Relaxed surfaces of HgCa2O4 (C2/m)

Miller indices refer to the conventional cell with roughly a = 6.2 Å, b = 3.8 Å, c = 9.5 Å, beta = 101.1°. A slab's termination, or an adsorbate's site, needn't be the most stable one. Unless it was free, the lattice is the bulk crystal's, which may come from another functional.

A (111) slab (8 Ca, 4 Hg and 16 O atoms), relaxed in r2SCAN:
28
Lattice="3.6216 0 0 0.3812 10.1952 0 0 0 25.1379" pbc="T T F"
O 3.136 2.314 7.564
O 0.297 5.79 7.954
Ca 2.112 4.396 8.235
Ca 1.314 0.914 8.316
Hg 3.722 7.706 8.276
O 0.235 2.904 8.736
O 3.519 9.639 8.691
O 1.183 0.842 10.631
O 2.005 4.414 10.593
Ca 0.201 2.995 11.099
Hg 1.779 6.298 11.112
Ca 3.365 9.622 11.143
O 2.011 1.571 11.618
O 1.561 8.18 11.652
O 3.693 3.045 13.486
O 3.243 9.655 13.52
Ca 1.888 1.604 13.995
Hg 3.475 4.928 14.026
Ca 1.432 8.231 14.039
O 0.068 0.188 14.507
O 3.249 6.812 14.545
O 1.735 1.587 16.447
O 1.397 8.322 16.402
Ca 3.559 0.117 16.822
Hg 1.532 3.519 16.862
Ca 3.141 6.83 16.903
O 1.335 5.436 17.184
O 2.118 8.911 17.574

A (10-1) slab (8 Ca, 4 Hg and 16 O atoms), relaxed in r2SCAN:
28
Lattice="3.7536 0 0 0 10.2818 0 0 0 25.5946" pbc="T T F"
O 0 1.727 7.776
Ca 1.877 3.013 8.106
O 0 4.411 8.379
Hg 0 10.276 8.67
O 0 5.837 8.773
Ca 1.877 7.096 9.307
O 0 8.531 9.598
O 1.877 3.007 10.411
Ca 0 4.398 10.73
O 1.877 5.74 11.221
Hg 1.877 1.323 11.427
O 1.877 7.166 11.618
Ca 0 8.534 12.022
O 1.877 9.922 12.439
O 0 4.306 13.156
Ca 1.877 5.693 13.572
O 0 7.062 13.977
Hg 0 2.622 14.168
O 0 8.488 14.373
Ca 1.877 9.829 14.865
O 0 0.939 15.183
O 1.877 5.696 15.997
Ca 0 7.131 16.288
O 1.877 8.391 16.821
Hg 1.877 3.951 16.924
O 1.877 9.817 17.215
Ca 0 0.933 17.489
O 1.877 2.219 17.819
